Relaxed structures: V(110) on ZrO2(210) (polar orthorhombic hafnia structure)

The metal film is strained to fit the substrate, and the learned potential PET-MAD placed it. DFT then relaxed the substrate's upper half and the film's two nearest planes, with the rest of the film rigid.

The substrate's slab alone (32 O and 16 Zr atoms), relaxed in r2SCAN+rVV10:
48
Lattice="0 5.0843 0 -11.4129 0 0 0 0 27.6784" pbc="T T F"
O -1.14 0.905 5.537
O -6.975 1.186 5.5
Zr -5.427 0.148 6.143
O -3.834 1.357 6.306
Zr -11.19 2.089 6.309
O -9.582 0.937 6.485
O -3.708 3.948 6.546
O -9.53 3.463 6.622
Zr -7.883 2.297 6.917
O -6.193 3.498 6.891
Zr -2.205 0.109 7.046
O -0.918 3.475 7.254
O -5.745 0.954 7.963
O -0.275 0.999 8.043
Zr -4.341 2.63 7.973
Zr -9.827 4.919 8.22
O -8.247 1.211 8.626
O -2.832 1.285 8.72
O -8.144 3.771 8.846
O -2.765 3.809 9.026
Zr -1.084 2.549 9.271
O -10.61 3.28 9.332
Zr -6.64 0.007 9.559
O -5.507 3.253 9.575
O -10.098 0.754 10.287
Zr -8.906 2.48 10.34
Zr -2.984 0.078 10.595
O -4.902 0.753 10.562
O -1.333 1.314 10.899
O -7.379 1.206 11.067
O -1.276 3.873 11.183
O -7.277 3.732 11.284
Zr -5.676 2.395 11.679
O -3.824 3.588 11.843
O -9.779 3.515 11.924
Zr -11.181 0.106 11.955
O -3.202 0.995 12.627
Zr -1.909 2.693 12.857
O -9.332 0.975 12.969
Zr -7.628 4.842 12.971
O -5.994 0.941 13.276
O -0.407 1.435 13.368
O -5.928 3.501 13.414
O -0.264 3.927 13.601
Zr -4.329 4.671 13.564
Zr -10.09 2.708 13.743
O -2.96 3.502 14.357
O -8.55 3.749 14.394

The strained film alone (36 V atoms), relaxed in r2SCAN+rVV10:
36
Lattice="0 5.0843 0 -11.4129 0 0 0 0 27.6784" pbc="T T F"
V -4.253 0.38 16.871
V -1.716 0.944 16.871
V -10.593 1.509 16.871
V -8.057 2.074 16.871
V -5.521 2.639 16.871
V -2.984 3.204 16.871
V -0.448 3.769 16.871
V -9.325 4.334 16.871
V -6.789 4.899 16.871
V -11.227 0.097 18.802
V -8.691 0.661 18.802
V -6.155 1.226 18.802
V -3.619 1.791 18.802
V -1.082 2.356 18.802
V -9.959 2.921 18.802
V -7.423 3.486 18.802
V -4.887 4.051 18.802
V -2.351 4.616 18.802
V -4.253 0.378 20.876
V -1.717 0.943 20.876
V -10.594 1.508 20.876
V -8.058 2.073 20.876
V -5.521 2.638 20.876
V -2.985 3.203 20.876
V -0.449 3.768 20.876
V -9.326 4.333 20.876
V -6.79 4.898 20.876
V -11.228 0.096 22.981
V -8.692 0.661 22.981
V -6.155 1.226 22.981
V -3.619 1.791 22.981
V -1.083 2.356 22.981
V -9.96 2.921 22.981
V -7.424 3.486 22.981
V -4.887 4.05 22.981
V -2.351 4.615 22.981
